Relaxed structures: amorphous Zr60Fe26Pd14

A learned potential made each cell by melting and quenching, and DFT then relaxed it at 0 K.

A cell of the glass, with its volume free (26 Fe, 14 Pd and 60 Zr atoms), relaxed in r2SCAN:
100
Lattice="12.3512 0 0 0 12.3512 0 0 0 12.3512" pbc="T T T"
Fe 5.034 1.306 0.049
Zr 0.691 10.31 0.22
Fe 8.208 11.482 0.182
Fe 9.872 6.242 0.257
Zr 2.866 3.047 0.445
Zr 10.279 9.593 0.406
Zr 5.549 11.056 0.383
Zr 12.292 1.193 0.586
Fe 9.66 1.544 0.773
Zr 11.788 4.084 0.886
Fe 8.842 3.675 0.97
Zr 12.276 7.289 1.177
Fe 4.133 5.503 1.278
Zr 7.193 5.882 1.469
Fe 1.753 5.206 1.555
Zr 5.743 3.262 1.836
Fe 8.985 7.754 1.777
Fe 1.752 0.082 1.877
Fe 9.845 11.873 1.908
Zr 5.455 8.173 2.113
Zr 2.904 10.162 2.182
Zr 7.434 0.771 2.333
Zr 4.066 0.757 2.491
Zr 7.907 10.039 2.645
Zr 10.073 5.55 2.891
Zr 2.6 7.173 2.955
Fe 5.251 10.648 2.99
Zr 1.139 2.36 3.097
Fe 3.253 4.032 3.055
Zr 12.216 11.574 3.156
Zr 10.261 2.383 3.284
Pd 7.777 4.113 3.531
Zr 10.813 8.804 3.512
Zr 0.437 5.33 4.052
Zr 5.002 5.722 4.102
Zr 7.94 7.241 4.209
Pd 1.159 8.982 4.412
Zr 9.31 11.844 4.741
Zr 4.372 8.967 4.846
Pd 7.379 1.759 4.919
Zr 4.758 2.632 4.913
Zr 2.6 11.515 5.004
Zr 5.92 11.734 5.035
Fe 7.026 9.416 5.198
Fe 2.534 4.592 5.288
Pd 11.723 0.785 5.536
Fe 11.658 3.591 5.644
Fe 9.823 5.185 5.556
Fe 9.447 9.438 5.664
Zr 1.755 2.137 5.854
Zr 7.191 4.652 6.093
Zr 2.352 7.103 6.12
Zr 12.03 10.464 6.212
Zr 11.403 7.206 6.286
Zr 9.381 2.416 6.406
Pd 5.712 7.172 6.44
Pd 4.239 0.697 6.936
Zr 8.362 7.383 7.175
Pd 2.073 9.657 7.237
Fe 5.67 2.85 7.28
Zr 4.184 4.83 7.309
Fe 7.71 10.302 7.38
Zr 0.857 4.672 7.554
Zr 6.941 0.684 7.664
Zr 5.083 10.037 7.688
Fe 10.191 9.011 7.872
Zr 9.769 11.737 7.92
Fe 2.649 2.792 8.09
Zr 10.143 4.893 8.132
Zr 11.758 1.799 8.163
Zr 2.141 0.144 8.298
Pd 3.628 7.556 8.493
Zr 7.347 3.592 8.885
Fe 9.047 1.631 8.982
Zr 0.877 7.252 9.026
Zr 6.104 6.697 9.186
Fe 7.677 8.755 9.19
Zr 11.999 10.13 9.464
Zr 4.496 2.237 9.754
Pd 4.577 11.892 9.821
Zr 2.62 9.848 9.937
Zr 7.191 11.248 10.042
Zr 10.199 7.622 10.135
Fe 9.39 10.01 10.164
Zr 1.185 3.078 10.287
Pd 0.43 0.233 10.35
Zr 3.467 5.251 10.374
Pd 5.17 9.122 10.483
Pd 11.577 5.424 10.628
Zr 10.284 3.036 10.744
Zr 8.209 5.332 10.988
Zr 10.14 12.328 11.016
Fe 0.498 8.209 11.177
Zr 7.475 1.707 11.543
Pd 5.718 4.019 11.575
Fe 1.465 5.759 11.679
Zr 2.78 0.126 11.85
Pd 5.512 6.741 11.833
Zr 7.582 8.565 11.914
Zr 3.007 7.86 12.239

A cell of the glass, with its volume free (26 Fe, 14 Pd and 60 Zr atoms), relaxed in r2SCAN:
100
Lattice="12.3502 0 0 0 12.3502 0 0 0 12.3502" pbc="T T T"
Zr 11.189 8.885 0.102
Zr 4.257 3.125 0.25
Zr 6.71 4.937 0.195
Zr 11.627 4.238 0.461
Pd 4.261 6.345 0.486
Zr 4.162 9.894 0.634
Pd 9.092 10.716 0.624
Pd 1.209 10.325 0.811
Zr 1.719 7.733 0.999
Zr 6.624 11.826 0.954
Fe 8.984 3.856 1.182
Zr 9.371 1.175 1.35
Zr 6.802 8.113 1.293
Zr 0.846 2.052 1.904
Zr 2.364 4.867 1.967
Zr 3.972 0.56 2.097
Pd 9.525 8.29 2.071
Zr 11.483 11.532 2.169
Zr 6.932 2.464 2.461
Zr 11.617 6.324 2.644
Fe 5.603 10.012 2.841
Fe 1.634 12.122 2.803
Fe 4.14 3.135 2.939
Zr 8.537 5.809 2.914
Zr 4.197 7.471 3.047
Zr 8.256 10.367 3.24
Zr 2.926 10.047 3.309
Zr 5.758 5.059 3.446
Zr 10.27 3.347 3.612
Fe 1.685 6.933 3.662
Zr 0.227 8.973 3.695
Fe 6.197 12.104 3.818
Fe 7.095 7.747 3.928
Pd 11.725 1.179 4.014
Pd 0.51 4.167 4.004
Zr 2.348 1.9 4.434
Zr 8.739 0.729 4.643
Zr 9.845 8.108 4.901
Pd 7.988 3.633 5.047
Pd 10.62 11.035 5.045
Zr 5.56 2.203 5.09
Zr 3.117 4.897 5.076
Fe 10.195 5.547 5.165
Zr 0.855 11.599 5.315
Zr 5.827 9.38 5.472
Zr 3.994 11.85 5.486
Pd 5.036 6.677 5.74
Fe 8.296 10.183 5.792
Zr 2.656 8.495 5.937
Zr 0.229 6.318 5.972
Zr 7.758 6.087 6.181
Fe 6.757 12.056 6.167
Pd 10.714 1.503 6.511
Fe 3.529 2.783 6.748
Zr 0.807 3.05 6.758
Fe 2.42 0.748 7.128
Zr 11.715 9.386 7.208
Zr 7.902 2.286 7.488
Zr 5.515 4.315 7.453
Fe 10.316 6.63 7.512
Zr 10.295 4.056 7.573
Fe 1.811 10.698 7.671
Zr 9.31 11.741 7.702
Zr 8.607 8.562 7.82
Zr 5.259 0.92 8.03
Zr 2.805 5.759 7.991
Fe 0.354 4.815 8.3
Pd 6.912 10.56 8.332
Zr 12.31 0.082 8.373
Zr 5.591 7.449 8.36
Fe 2.384 8.481 8.395
Zr 4.274 10.287 8.433
Fe 9.898 1.473 9.128
Zr 0.337 7.108 9.152
Fe 2.566 12.229 9.322
Zr 2.919 2.664 9.377
Zr 8.086 5.74 9.362
Fe 10.528 10.077 9.429
Fe 10.334 7.779 9.88
Zr 12.214 2.771 10.026
Zr 6.16 2.891 10.076
Fe 10.878 5.338 10.101
Pd 4.705 5.228 10.157
Zr 0.675 9.931 10.177
Zr 7.678 0.189 10.337
Zr 3.462 7.857 10.617
Zr 8.314 9.247 10.809
Pd 5.755 10.121 10.834
Fe 2.977 10.529 10.85
Zr 9.174 3.139 11.025
Pd 6.379 7.29 11.031
Zr 4.589 0.348 11.074
Zr 1.898 5.126 11.079
Zr 10.672 12.057 11.111
Zr 1.477 0.313 11.821
Fe 12.138 6.629 11.819
Fe 1.717 2.867 11.943
Zr 9.368 6.337 12.186
Fe 11.48 1.759 12.322
Fe 6.942 2.061 12.319

A cell of the glass, with its volume free (26 Fe, 14 Pd and 60 Zr atoms), relaxed in r2SCAN:
100
Lattice="12.3612 0 0 0 12.3612 0 0 0 12.3612" pbc="T T T"
Zr 4.374 1.166 0.223
Fe 2.678 8.841 0.169
Zr 0.392 10.109 0.206
Zr 9.989 2.024 0.273
Zr 0.584 1.013 0.535
Zr 7.045 3.156 0.52
Fe 10.584 6.75 0.556
Fe 4.906 5.172 0.699
Fe 2.673 6.259 0.692
Zr 7.98 6.854 0.708
Fe 0.552 7.281 0.727
Zr 5.028 7.859 0.813
Pd 10.366 11.516 0.815
Zr 2.405 3.704 1.311
Fe 2.063 11.594 1.593
Zr 7.422 9.894 1.685
Fe 8.53 0.704 1.815
Pd 12.1 3.185 2.172
Zr 10.886 8.669 2.158
Zr 9.661 4.602 2.327
Zr 4.277 10.452 2.259
Pd 4.802 3.127 2.425
Zr 6.238 0.408 2.607
Zr 1.708 8.678 2.785
Zr 0.352 5.754 2.915
Fe 10.544 1.114 3.049
Zr 6.519 5.317 3.033
Zr 3.547 6.094 3.095
Zr 12.17 11.204 3.212
Zr 3.232 0.944 3.257
Pd 7.848 2.728 3.267
Pd 9.284 11.062 3.259
Fe 0.592 1.226 3.42
Pd 5.856 7.948 3.368
Zr 8.747 7.428 3.627
Pd 2.455 10.925 4.422
Pd 11.711 7.885 4.531
Pd 6.938 10.202 4.518
Fe 10.46 5.568 4.618
Zr 2.174 3.511 4.722
Zr 11.075 3.031 4.925
Zr 5.575 2.618 4.991
Fe 2.069 7.021 5.04
Zr 8.399 0.66 5.233
Zr 3.962 8.751 5.23
Fe 10.998 0.176 5.359
Zr 8.094 4.563 5.487
Zr 9.848 9.883 5.485
Zr 5.009 11.832 5.518
Zr 4.572 5.462 5.846
Zr 1.188 0.596 5.924
Zr 6.945 7.615 6.005
Zr 0.325 5.583 6.199
Zr 0.684 9.449 6.182
Zr 9.899 7.026 6.709
Fe 0.739 3.079 6.947
Fe 6.52 1.036 7.049
Fe 8.449 2.74 7.218
Zr 3.756 1.653 7.331
Fe 10.163 4.447 7.282
Zr 7.393 10.564 7.305
Fe 9.775 11.77 7.36
Zr 2.496 7.532 7.643
Pd 5.138 9.316 7.713
Fe 12.053 11.457 7.657
Zr 10.92 1.751 7.771
Zr 2.903 11.104 7.839
Zr 2.744 4.366 8.103
Fe 7.95 5.582 8.064
Zr 6.062 3.55 8.16
Zr 5.242 6.601 8.477
Pd 12.266 7.077 8.489
Fe 7.991 7.948 8.49
Zr 10.529 9.324 8.57
Zr 8.206 0.909 9.043
Zr 12.186 4.31 9.126
Zr 1.22 1.165 9.175
Zr 5.389 11.968 9.418
Zr 0.928 9.778 9.519
Pd 8.497 10.732 9.724
Fe 3.701 1.531 9.936
Zr 9.087 3.595 9.884
Zr 9.867 6.563 10.07
Zr 3.853 9.046 10.126
Zr 11.027 12.051 10.38
Fe 11.345 2.192 10.487
Pd 6.261 2.174 10.553
Zr 1.723 6.629 10.641
Zr 6.817 5.63 10.716
Zr 6.718 8.998 10.751
Zr 4.129 4.094 10.857
Pd 1.619 3.168 11.042
Fe 4.331 6.655 10.983
Fe 11.792 8.024 11.162
Zr 2.828 11.566 11.238
Zr 9.672 9.295 11.74
Zr 7.431 12.205 11.955
Fe 9.128 4.684 12.17
Zr 11.904 4.686 12.176
Fe 5.313 10.625 12.309

A cell of the glass, with its volume free (26 Fe, 14 Pd and 60 Zr atoms), relaxed in r2SCAN:
100
Lattice="12.356 0 0 0 12.356 0 0 0 12.356" pbc="T T T"
Zr 4.462 2.801 0.116
Pd 7.274 3.424 0.43
Zr 2.397 5.585 0.405
Zr 12.135 10.109 0.417
Fe 7.607 10.266 0.449
Zr 4.95 10.262 0.478
Zr 5.563 5.719 0.635
Pd 1.863 12.221 0.592
Zr 11.424 5.106 0.749
Fe 3.964 7.692 0.956
Zr 6.886 0.403 1.062
Fe 9.551 11.227 1.116
Zr 11.414 0.476 1.222
Zr 9.55 8.239 1.188
Zr 1.528 2.525 1.345
Zr 9.097 2.486 1.992
Zr 6.483 8.155 2.188
Zr 1.087 7.858 2.285
Fe 1.502 10.362 2.318
Fe 11.606 2.778 2.407
Zr 4.036 0.45 2.499
Zr 8.565 5.561 2.563
Pd 3.462 3.752 2.707
Fe 5.78 10.949 2.715
Fe 11.077 6.649 2.816
Zr 6.005 3.302 2.948
Zr 3.814 6.39 3.341
Zr 8.24 10.652 3.251
Zr 0.903 4.914 3.423
Zr 3.654 9.495 3.356
Zr 11.191 9.922 3.439
Zr 0.924 0.231 3.475
Fe 8.704 7.96 3.694
Pd 7.029 0.946 3.801
Fe 6.289 5.863 3.766
Zr 10.313 0.663 4.052
Fe 0.203 2.585 4.545
Zr 10.546 4.139 4.54
Fe 3.132 11.873 4.695
Pd 6.101 8.596 4.853
Zr 2.747 2.293 5.039
Zr 10.78 7.172 5.236
Zr 7.849 3.47 5.32
Zr 5.644 11.263 5.291
Fe 5.154 4.424 5.357
Fe 2.796 4.888 5.427
Zr 1.551 7.239 5.426
Zr 1.179 10.2 5.477
Zr 7.736 6.489 5.784
Fe 10.869 11.134 5.799
Fe 3.668 9.237 6.042
Zr 8.281 0.353 6.117
Zr 8.625 9.536 6.085
Zr 5.429 1.89 6.353
Zr 0.306 0.745 6.462
Zr 4.662 6.772 6.516
Pd 10.338 2.206 6.562
Zr 0.564 4.196 6.897
Zr 3.302 11.729 7.308
Fe 6.391 4.196 7.466
Fe 2.181 6.352 7.634
Fe 9.371 7.402 7.612
Zr 11.363 9.018 7.608
Zr 9.785 4.782 7.734
Fe 12.023 6.473 7.722
Fe 5.987 12.153 7.903
Zr 5.817 9.288 7.996
Zr 3.636 4.26 8.057
Fe 0.627 11.122 8.075
Fe 7.956 11.082 8.118
Pd 2.131 1.801 8.158
Zr 2.268 8.889 8.325
Zr 10.327 11.867 8.433
Zr 7.902 1.969 8.574
Zr 7.227 6.467 8.817
Fe 8.345 8.951 8.968
Zr 11.417 2.206 9.119
Zr 4.626 1.592 9.425
Fe 11.624 4.682 9.85
Zr 1.189 6.388 9.977
Pd 4.231 10.315 9.97
Zr 4.196 6.985 10.065
Pd 0.06 9.558 10.105
Zr 6.159 4.177 10.221
Zr 10.226 7.005 10.161
Zr 2.019 11.938 10.206
Zr 6.746 11.447 10.43
Zr 1.661 3.12 10.527
Fe 3.68 4.555 10.777
Fe 6.709 1.688 10.933
Zr 9.25 3.997 10.867
Zr 9.631 10.082 10.9
Pd 11.846 12.288 10.855
Zr 9.183 0.886 11.265
Zr 6.939 8.304 11.25
Pd 4.296 0.284 11.773
Zr 2.415 8.927 11.842
Pd 11.453 2.667 11.915
Pd 12.177 7.512 12.101
Pd 8.203 6.11 12.175

A cell of the glass, with its volume free (26 Fe, 14 Pd and 60 Zr atoms), relaxed in r2SCAN:
100
Lattice="12.355 0 0 0 12.355 0 0 0 12.355" pbc="T T T"
Zr 8.405 9.723 0.071
Zr 11.491 9.954 0.328
Fe 2.223 5.915 0.352
Zr 6.424 1.406 0.672
Pd 3.747 2.144 0.722
Zr 12.089 6.209 0.714
Fe 4.312 6.793 0.659
Zr 3.911 11.749 0.69
Zr 7.531 6.603 0.833
Fe 1.17 11.569 0.804
Zr 9.321 0.235 0.979
Zr 1.884 8.567 1.071
Fe 1.056 1.58 1.206
Zr 5.101 4.327 1.519
Fe 9.839 5.417 1.653
Zr 10.944 2.875 1.789
Zr 5.055 8.97 1.762
Zr 1.705 3.977 2.048
Zr 10.032 8.033 2.165
Zr 8.011 3.648 2.297
Zr 6.965 11.387 2.461
Fe 2.308 10.687 2.624
Zr 12.025 12.212 2.72
Fe 5.773 6.497 2.808
Fe 7.43 8.676 2.881
Pd 9.685 10.601 2.853
Zr 2.591 0.984 3.052
Zr 3.079 6.38 3.15
Pd 0.012 9.402 3.182
Zr 5.754 1.736 3.605
Zr 11.411 5.59 3.807
Zr 8.171 6.511 3.985
Fe 2.925 8.807 3.978
Zr 9.113 1.034 4.116
Pd 3.491 3.404 4.101
Zr 4.595 10.882 4.06
Fe 9.957 3.585 4.241
Zr 0.098 2.545 4.44
Zr 5.744 4.667 4.836
Fe 1.447 5.001 4.779
Zr 5.524 7.988 5.011
Zr 7.942 10.157 5.144
Pd 10.219 8.078 5.178
Zr 1.709 11.115 5.201
Fe 6.482 12.341 5.296
Zr 0.656 8.008 5.408
Pd 3.679 0.696 5.549
Zr 11.01 11.041 5.466
Pd 7.697 2.736 5.635
Zr 3.238 6.256 6.283
Zr 8.993 5.173 6.396
Fe 3.018 8.954 6.369
Zr 2.386 3.041 6.511
Fe 7.976 7.852 6.738
Fe 0.484 0.799 6.773
Zr 10.538 2.408 6.806
Zr 0.009 5.139 6.78
Fe 6.562 6.027 6.861
Zr 5.192 10.727 7.03
Zr 5.444 1.891 7.084
Zr 8.333 0.088 7.225
Fe 9.702 10.046 7.279
Fe 10.822 0.046 7.924
Fe 1.371 7.539 7.949
Zr 10.683 7.732 7.944
Zr 0.49 10.174 7.855
Zr 5.219 7.701 8.209
Zr 2.84 0.252 8.321
Zr 5.165 4.544 8.536
Fe 6.243 0.06 8.577
Pd 2.346 5.129 8.578
Zr 7.898 2.986 8.667
Pd 10.332 4.661 8.71
Pd 3.096 9.531 8.834
Zr 7.764 9.605 8.799
Fe 3.241 2.746 8.89
Zr 0.504 2.686 9.138
Fe 0.273 0.167 9.216
Zr 7.909 6.278 9.254
Fe 10.153 1.772 9.578
Zr 10.477 10.638 9.845
Zr 0.209 5.809 10.004
Zr 5.004 11.03 10.143
Zr 5.089 1.781 10.248
Pd 0.085 8.483 10.302
Zr 7.953 0.153 10.462
Zr 2.836 7.353 10.588
Zr 1.625 10.733 10.81
Pd 5.393 5.8 10.924
Pd 2.198 1.165 11.005
Zr 3.084 4.093 11.147
Zr 6.044 8.333 11.11
Zr 9.941 7.472 11.285
Zr 10.206 4.266 11.401
Zr 7.197 3.953 11.458
Zr 11.723 0.856 11.627
Fe 9.087 2.146 11.835
Fe 3.736 9.462 11.822
Pd 0.512 3.568 11.89
Fe 6.382 11.126 12.317

A cell of the glass, with its volume free (26 Fe, 14 Pd and 60 Zr atoms), relaxed in r2SCAN:
100
Lattice="12.3561 0 0 0 12.3561 0 0 0 12.3561" pbc="T T T"
Zr 1.568 10.925 0.03
Zr 4.059 0.402 0.199
Pd 6.958 0.354 0.191
Zr 12.278 3.222 0.313
Zr 3.44 3.269 0.313
Fe 11.822 0.516 0.37
Zr 5.121 6.088 0.544
Pd 3.211 8.438 0.525
Fe 7.445 7.929 1.033
Fe 9.61 3.718 1.484
Zr 1.859 5.499 1.576
Zr 6.797 3.041 1.78
Zr 11.052 5.85 1.783
Pd 7.911 10.38 1.901
Zr 11.276 10.955 1.904
Zr 1.503 0.938 2.115
Fe 11.019 1.873 2.086
Zr 0.827 8.509 2.321
Pd 3.294 10.734 2.352
Zr 8.842 0.623 2.597
Pd 9.911 8.47 2.609
Zr 5.236 8.76 2.577
Fe 4.565 4.94 2.734
Zr 5.697 12.161 2.74
Zr 7.727 5.942 2.808
Fe 3.317 7.078 2.809
Zr 4.057 2.545 3.442
Zr 0.25 3.618 3.43
Pd 0.843 10.938 3.736
Fe 0.518 6.413 3.855
Zr 9.418 3.459 4.043
Fe 6.801 1.86 4.116
Fe 6.369 4.182 4.224
Zr 7.678 8.767 4.253
Fe 7.313 11.372 4.531
Zr 11.78 0.93 4.622
Zr 2.615 5.349 4.721
Zr 10.385 6.925 4.731
Zr 5.394 6.681 4.837
Zr 2.797 8.798 4.847
Zr 10.186 10.406 4.801
Zr 3.095 12.176 4.752
Fe 0.057 8.669 4.949
Fe 5.194 10.337 4.94
Pd 1.963 2.24 5.18
Fe 11.6 4.788 5.445
Zr 8.845 0.737 5.682
Zr 8.086 5.408 6.022
Zr 5.718 0.543 6.254
Fe 0.593 6.737 6.255
Zr 4.88 3.894 6.354
Zr 0.681 11.053 6.503
Pd 7.522 2.87 6.616
Fe 5.609 8.704 6.56
Pd 8.367 7.998 6.916
Zr 10.569 2.685 7.036
Zr 7.656 10.629 7.023
Zr 1.188 4.031 7.066
Fe 1.621 8.686 7.182
Zr 3.491 6.851 7.273
Zr 11.089 8.579 7.306
Pd 10.575 11.822 7.355
Zr 3.729 10.483 7.48
Pd 0.472 1.233 7.62
Zr 3.182 1.519 7.722
Zr 10.717 5.523 7.772
Zr 6.174 6.238 8.251
Fe 5.705 2.516 8.552
Zr 8.334 0.928 8.941
Zr 0.973 6.615 8.952
Zr 8.183 3.994 9.146
Zr 6.259 9.218 9.189
Zr 0.87 9.899 9.413
Zr 9.776 10.225 9.448
Zr 3.934 4.464 9.481
Zr 8.796 7.174 9.55
Zr 5.31 12.29 9.513
Pd 10.815 3.021 9.713
Fe 2.257 0.096 9.826
Zr 1.208 3.046 9.893
Fe 11.282 7.952 9.876
Zr 11.715 0.356 10.13
Zr 3.75 7.613 10.248
Fe 3.694 1.925 10.329
Fe 7.531 11.246 10.272
Pd 3.574 10.298 10.465
Fe 6.232 5.085 10.59
Zr 11.131 5.495 10.957
Fe 6.445 7.367 11.069
Zr 6.231 2.535 11.15
Pd 1.973 5.39 11.296
Fe 7.877 9.189 11.438
Fe 11.637 10.26 11.529
Fe 1.624 1.241 11.764
Zr 0.73 7.878 11.789
Zr 9.367 2.24 11.858
Zr 9.329 11.527 12.114
Zr 8.255 5.345 12.215
Zr 5.672 10.072 12.222
Zr 10.077 8.272 12.312
